Relaxed structures: amorphous Si58Ta28Y14 oxynitride with 36% N

A learned potential made each cell by melting and quenching, and set its density. DFT then relaxed only the atoms.

A cell of the glass (N18O33Si17Ta8Y4), relaxed in r2SCAN:
80
Lattice="10.2746 0 0 0 10.2746 0 0 0 10.2746" pbc="T T T"
O 4.978 2.337 0.024
N 2.714 4.485 0.063
N 8.345 5.58 0.202
Si 9.842 6.406 0.343
O 9.663 8.106 0.346
Si 1.766 3.077 0.384
Y 4.654 9.31 0.364
Ta 3.821 5.818 0.67
Si 7.01 6.541 0.806
O 0.397 3.469 1.231
O 5.753 5.56 1.166
N 2.065 9.675 1.192
N 2.67 2.036 1.494
Si 4.411 2.144 1.56
O 0.255 6.123 1.759
O 5.026 0.647 2.121
O 7.457 7.394 2.126
Si 1.824 0.672 2.316
O 3.189 6.239 2.41
O 4.987 3.338 2.514
O 0.205 0.726 2.666
Ta 10.085 4.449 2.808
O 7.439 0.091 3.235
O 7.492 2.537 3.185
O 8.262 4.912 3.152
Ta 6.492 4.07 3.541
Si 5.816 0.01 3.562
Si 6.812 7.486 3.632
O 2.668 0.456 3.717
N 5.521 8.617 3.692
Si 2.388 6.202 3.829
Ta 8.916 1.25 3.85
O 9.876 2.895 3.908
N 1.181 5.027 4.044
O 6.075 6.047 4.015
O 2.206 7.708 4.426
O 7.919 7.742 4.845
N 5.139 0.931 4.938
O 3.438 5.535 4.932
Si 3.363 1.103 5.06
O 3.039 2.692 5.101
O 9.942 0.155 5.342
O 6.137 3.478 5.296
Y 4.53 7.376 5.449
N 7.825 1.423 5.645
Ta 2.064 4.203 5.807
Si 6.228 1.931 5.938
Y 1.268 8.73 6.102
N 2.639 0.335 6.422
Si 7.782 7.772 6.495
Si 8.845 0.45 6.56
O 0.808 2.978 6.612
N 1.096 5.796 6.78
N 6.194 7.384 6.979
O 8.853 6.694 7.179
O 3.052 7.559 7.169
N 8.35 9.242 7.185
O 3.166 4.493 7.356
O 5.89 1.967 7.589
Si 10.037 5.753 7.78
O 9.427 1.335 7.855
Si 0.05 2.734 8.033
Ta 2.534 6.104 8.244
Ta 2.298 0.649 8.288
N 9.406 4.181 8.287
O 6.834 5.179 8.4
Si 6.014 6.599 8.456
N 1.156 9.413 8.516
O 4.546 6.015 8.89
O 3.868 0.161 9.088
Si 6.168 1.912 9.236
N 1.312 2.279 9.158
Si 7.978 4.405 9.217
N 0.576 6.357 9.219
Y 8.156 9.285 9.376
O 7.404 2.932 9.606
O 6.556 0.393 9.711
N 6.505 7.636 9.834
N 2.981 7.418 10.112
Ta 1.361 8.495 10.219

A cell of the glass (N18O31Si16Ta8Y4), relaxed in r2SCAN:
77
Lattice="10.1446 0 0 0 10.1446 0 0 0 10.1446" pbc="T T T"
N 8.282 7.271 0.092
O 2.227 9.843 0.188
O 6.311 2.517 0.313
Si 4.021 5.556 0.365
O 2.427 5.971 0.617
N 9.194 10.062 0.566
O 4.75 8.745 1.1
Ta 8.803 5.463 1.212
Ta 8.56 8.529 1.431
O 7.063 4.678 1.6
Si 6.284 3.234 1.739
Si 2.365 9.816 1.82
O 9.796 4.029 1.949
Y 9.461 1.655 2.01
N 4.409 6.294 1.953
Si 2.648 6.596 2.157
O 2.347 8.217 2.281
O 4.793 3.189 2.359
N 9.463 6.946 2.408
Si 5.142 7.832 2.358
O 1.045 0.3 2.534
O 3.548 0.621 2.501
O 2.133 2.966 2.519
O 6.794 8.257 2.543
O 7.212 2.284 2.767
N 1.676 5.85 3.325
O 8.72 9.696 3.39
Ta 3.618 2.221 3.598
Ta 1.136 3.848 3.804
Si 0.245 6.643 3.807
O 4.717 8.13 3.927
Si 7.332 9.043 4.027
O 6.32 0.181 4.095
Si 6.606 1.747 4.25
N 10.082 2.292 4.263
O 9.737 5.257 4.573
Y 0.625 10.043 4.648
N 5.207 2.587 4.8
O 0.333 7.805 4.938
O 2.686 0.839 5.017
N 2.575 3.508 5.041
N 7.468 8.046 5.265
N 7.598 2.264 5.482
O 2.691 7.973 5.483
Si 4.298 8.207 5.514
Si 9.267 2.178 5.774
N 7.333 5.274 6.038
Si 9.066 5.142 6.104
Ta 6.26 3.61 6.236
O 4.476 9.648 6.344
Si 6.909 6.999 6.376
Si 3.206 0.531 6.548
O 9.832 0.842 6.527
N 5.168 7.121 6.561
Si 3.113 3.495 6.688
N 9.471 3.587 6.742
Ta 1.32 7.573 6.913
N 4.504 4.492 7.005
N 9.981 6.142 7.114
N 3.556 1.987 7.37
O 2.066 9.714 7.365
Si 4.255 6.103 7.607
O 1.994 4.112 7.717
N 2.697 6.772 7.799
O 7.616 7.159 7.844
O 6.465 2.767 7.914
Ta 0.26 3.982 8.402
O 0.043 8.187 8.43
Si 9.048 6.883 8.633
Y 0.361 0.227 8.895
Ta 4.961 2.465 9.017
O 4.728 6.376 9.231
O 4.786 0.683 9.271
Y 3.954 8.87 9.302
O 0.202 2.418 9.37
N 9.514 5.335 9.497
O 4.137 4.004 10.009

A cell of the glass (N18O33Si17Ta8Y4), relaxed in r2SCAN:
80
Lattice="10.2746 0 0 0 10.2746 0 0 0 10.2746" pbc="T T T"
Y 5.844 2.394 0.296
N 2.23 3.822 0.547
Si 6.835 7.366 0.485
O 7.799 8.593 0.45
O 9.76 4.467 0.727
Si 8.155 4.566 0.662
O 0.9 0.614 0.755
O 7.764 6.109 1.25
O 4.228 5.576 1.391
O 5.562 7.816 1.439
N 0.213 7.523 1.495
O 4.334 2.721 1.709
Y 8.075 10.225 1.687
O 7.577 3.545 1.812
Si 2.855 3.193 2.071
Si 0.875 0.893 2.394
O 6.413 0.995 2.597
N 2.917 7.507 2.601
Si 4.587 7.996 2.732
Si 1.292 8.059 2.748
N 9.523 1.373 2.755
Si 3.492 5.86 2.843
N 1.856 2.134 2.987
Ta 9.087 6.809 2.975
O 1.24 9.672 3
Ta 8.663 2.949 3.329
N 2.775 4.464 3.329
N 8.171 8.431 3.393
N 10.074 4.094 3.519
O 4.841 9.346 3.516
O 4.846 6.566 3.66
Si 5.564 0.501 3.901
O 7.976 5.645 3.97
N 0.446 7.215 4.056
O 4.456 1.509 4.477
Ta 1.305 3.493 4.546
O 7.776 2.759 5.121
N 6.659 0.168 5.189
Y 6.147 5.505 5.191
Ta 8.027 8.951 5.215
O 9.078 0.315 5.563
O 4.947 3.803 5.628
O 1.425 5.171 5.632
Si 7.799 1.271 5.818
Si 4.225 2.393 5.838
N 0.105 2.726 6.04
Ta 0.615 6.8 6.022
O 2.597 2.558 6.074
O 7.032 7.556 6.15
O 9.505 8.233 6.314
O 9.395 5.943 7.019
O 2.018 7.612 6.971
O 4.689 1.489 7.109
O 6.86 5.097 7.203
O 7.828 1.637 7.441
Y 8.719 3.866 7.365
Ta 1.065 2.124 7.554
O 3.859 9.299 7.844
Ta 8.146 7.446 7.908
O 7.931 9.358 8.054
Si 4.057 0.592 8.327
Si 2.816 8.163 8.329
N 10.186 0.723 8.467
Si 8.466 0.558 8.588
N 2.435 1.071 8.64
O 0.422 3.576 8.688
Si 6.308 5.082 8.758
O 3.68 6.977 9.018
N 4.841 4.341 9.135
N 6.668 6.755 9.163
O 9.517 7.399 9.183
Si 1.235 0.157 9.491
N 7.528 4.11 9.476
N 1.608 8.732 9.458
O 5.006 0.743 9.588
N 1.398 5.938 9.656
O 7.911 1.041 10.02
Ta 3.451 5.312 9.989
Si 0.836 4.417 10.106
Si 0.632 7.399 10.085

A cell of the glass (N18O31Si16Ta8Y4), relaxed in r2SCAN:
77
Lattice="10.1446 0 0 0 10.1446 0 0 0 10.1446" pbc="T T T"
N 7.761 1.346 0.019
Y 5.766 7.481 0.002
N 5.019 2.496 0.297
O 1.678 7.431 0.633
N 7.861 8.495 0.555
Si 7.13 9.997 0.575
O 4.301 5.694 0.703
Si 1.063 3.669 0.826
Si 6.6 2.167 0.99
N 7.067 3.819 1.078
Si 1.746 0.71 1.268
N 8.85 5.883 1.509
Ta 2.493 6.07 1.466
N 1.652 2.335 1.683
O 0.476 9.967 1.723
O 3.27 0.296 1.757
Si 8.143 7.465 1.861
N 6.409 0.738 1.975
O 6.655 6.708 2.142
N 1.317 4.705 2.237
Ta 7.565 4.839 2.89
Ta 4.778 0.41 2.999
O 3.321 6.723 3.021
Si 1.856 3.311 3.103
N 8.965 8.227 3.135
O 8.796 3.468 3.184
Si 9.929 9.668 3.201
O 3.436 3.424 3.428
N 4.865 8.868 3.548
O 5.979 3.992 3.641
N 9.192 0.783 3.966
O 1.132 9.289 4.082
Si 4.098 7.535 4.205
Si 9.451 2.396 4.286
O 0.936 2.826 4.311
O 8.153 5.986 4.28
Si 4.734 3.268 4.404
N 4.851 1.542 4.665
Si 8.878 7.404 4.673
O 0.288 7.046 5.104
N 5.045 6.748 5.333
O 2.832 7.876 5.274
Si 1.24 8.323 5.37
N 8.717 2.61 5.756
O 8.264 8.352 5.787
N 4.515 4.05 5.871
Si 5.127 0.818 6.228
Y 8.634 0.33 6.282
O 4.38 9.563 6.51
O 7.458 5.021 6.602
Ta 5.668 5.592 6.623
O 6.603 0.78 6.759
Si 8.614 3.869 6.775
O 0.968 9.067 6.775
O 10.037 4.669 6.874
Si 3.877 3.363 7.243
Ta 3.744 7.843 7.213
O 4.217 1.766 7.354
O 2.358 3.592 7.637
N 2.184 6.628 7.596
N 5.142 6.858 8.023
Ta 1.235 5.153 8.105
O 9.593 0.882 8.311
O 8.182 3.293 8.301
O 4.902 4.192 8.251
O 3.273 8.765 8.814
Y 1.01 8.723 8.946
O 9.882 6.096 9.078
Si 8.948 2.061 9.178
Y 3.993 0.661 9.34
O 6.864 5.59 9.476
O 1.83 0.526 9.81
O 5.721 9.64 9.888
O 1.986 4.674 9.996
Ta 8.641 5.002 10.024
N 9.835 3.326 10.061
Ta 5.409 4.324 10.111

A cell of the glass (N18O33Si17Ta8Y4), relaxed in r2SCAN:
80
Lattice="10.2746 0 0 0 10.2746 0 0 0 10.2746" pbc="T T T"
O 0.7 4.67 0.026
Si 4.329 0.089 0.103
N 3.294 4.038 0.151
Si 4.892 4.635 0.243
O 4.815 6.22 0.192
N 7.138 7.541 0.192
Y 6.847 1.923 0.391
O 0.095 9.874 0.387
Si 10.164 6.008 0.475
O 7.808 0.132 0.707
N 4.637 8.789 0.762
O 1.36 2.294 0.865
Si 1.795 3.867 0.938
O 6.047 3.985 1.101
O 0.997 6.905 1.334
O 4.616 1.102 1.406
Si 9.089 9.821 1.419
N 8.847 5.673 1.493
O 8.328 2.969 1.673
Si 7.912 7.101 1.663
O 8.866 8.35 2.054
Si 4.351 8.559 2.498
N 1.743 4.405 2.593
O 9.495 0.473 2.687
Ta 7.84 4.368 2.714
Si 3.957 0.963 2.947
Ta 1.983 6.367 2.885
N 6.946 6.425 2.885
N 3.94 6.902 2.931
O 2.966 2.196 3.069
N 3.243 9.7 3.11
O 5.725 8.852 3.418
Si 1.81 3.098 3.722
N 5.835 4.209 3.932
Ta 5.483 6.104 3.963
N 5.222 1.216 4.094
O 0.512 2.188 4.052
O 9.157 4.474 4.149
O 7.595 2.415 4.176
Ta 9.063 1.05 4.401
N 1.414 6.983 4.502
Si 6.01 2.653 4.622
Si 5.916 9.963 4.65
O 7.524 10.214 4.774
O 2.311 3.615 5.178
Y 2.145 9.118 5.163
O 9.977 9.816 5.307
Si 9.269 3.963 5.697
O 5.582 6.787 5.749
O 2.267 0.86 6.144
N 9.422 2.257 6.132
N 5.158 9.544 6.097
O 5.755 2.68 6.296
O 7.828 4.457 6.285
O 0.265 4.513 6.54
Ta 1.471 2.493 6.599
O 3.314 7.817 6.628
Y 1.476 6.429 6.805
Si 4.946 7.97 6.763
Si 9.574 9.102 6.758
O 8.51 7.867 6.991
O 0.748 8.506 7.117
Y 4.235 0.934 7.446
O 8.843 0.01 7.626
Si 9.108 1.623 7.721
Ta 6.776 3.767 7.66
N 2.891 2.817 7.787
O 2.859 5.513 8.103
N 5.734 7.776 8.331
N 0.401 1.782 8.363
N 7.785 2.447 8.475
O 7.349 5.342 8.618
Ta 7.772 7.129 8.636
Si 3.329 4.135 8.679
O 5.085 4.08 8.832
O 5.423 0.703 9.316
O 9.58 6.793 9.423
N 2.903 0.235 9.475
Ta 1.199 0.914 9.882
Si 5.47 7.65 10.04

A cell of the glass (N18O31Si16Ta8Y4), relaxed in r2SCAN:
77
Lattice="10.1446 0 0 0 10.1446 0 0 0 10.1446" pbc="T T T"
Y 9.983 7.031 0.182
O 1.48 3.248 0.36
N 4.553 7.256 0.434
O 8.534 8.896 0.397
Si 2.852 2.227 0.469
Si 1.698 9.751 0.727
Ta 5.88 2.058 0.773
N 4.218 3.119 0.961
O 7.666 0.948 1.417
O 8.35 3.992 1.426
N 2.415 0.948 1.571
Y 9.814 2.03 1.639
Si 7.676 9.486 1.74
O 8.756 6.525 1.811
O 1.117 8.596 1.799
O 6.298 8.68 1.861
Si 4.966 7.656 2.07
Si 8.593 5.171 2.62
N 3.739 8.654 2.759
N 5.28 1.607 2.924
N 5.309 6.235 2.93
Si 2.105 8.374 3.153
O 8.466 9.431 3.174
Y 4.322 3.983 3.314
O 10.079 4.859 3.255
Ta 3.528 0.578 3.477
O 10.099 1.799 3.668
O 7.443 4.97 3.759
O 1.689 6.98 3.842
O 1.923 9.711 4.063
Si 6.439 6.273 4.203
O 7.724 7.301 4.338
O 2.916 2.186 4.436
Si 8.29 8.745 4.637
Ta 5.994 1.655 4.839
O 7.82 1.735 4.77
Ta 0.955 5.396 4.804
O 4.668 0.09 5.005
O 5.471 3.387 5.017
O 2.699 4.698 5.049
O 9.698 8.778 5.432
Ta 9.699 2.041 5.526
N 0.414 3.69 5.572
O 5.617 6.561 5.562
O 7.266 9.467 5.71
Y 4.249 8.072 6.25
Ta 2.28 2.967 6.303
O 0.341 6.458 6.28
N 1.137 1.33 6.654
Si 0.342 8.042 6.663
O 1.91 8.566 6.699
O 8.562 2.649 7.062
N 6.103 1.233 7.155
O 3.889 2.469 7.165
Si 6.946 9.843 7.28
O 3.74 10.002 7.529
O 1.778 3.981 7.943
O 6.192 8.534 7.877
Si 4.504 1.232 8.098
Si 7.511 1.991 8.077
N 4.055 6.769 8.129
Ta 1.841 10.04 8.102
N 10.021 8.543 8.219
N 8.114 0.363 8.322
O 2.858 1.456 9.11
Ta 5.733 6.982 9.054
Si 9.261 9.697 9.225
Si 1.268 4.509 9.378
N 7.287 2.924 9.49
O 9.71 4.736 9.503
N 7.18 5.791 9.471
N 5.289 0.974 9.626
Si 3.099 7.146 9.563
N 2.38 8.769 9.626
N 0.426 0.397 9.934
Si 8.056 4.413 9.881
N 1.842 6.021 9.887
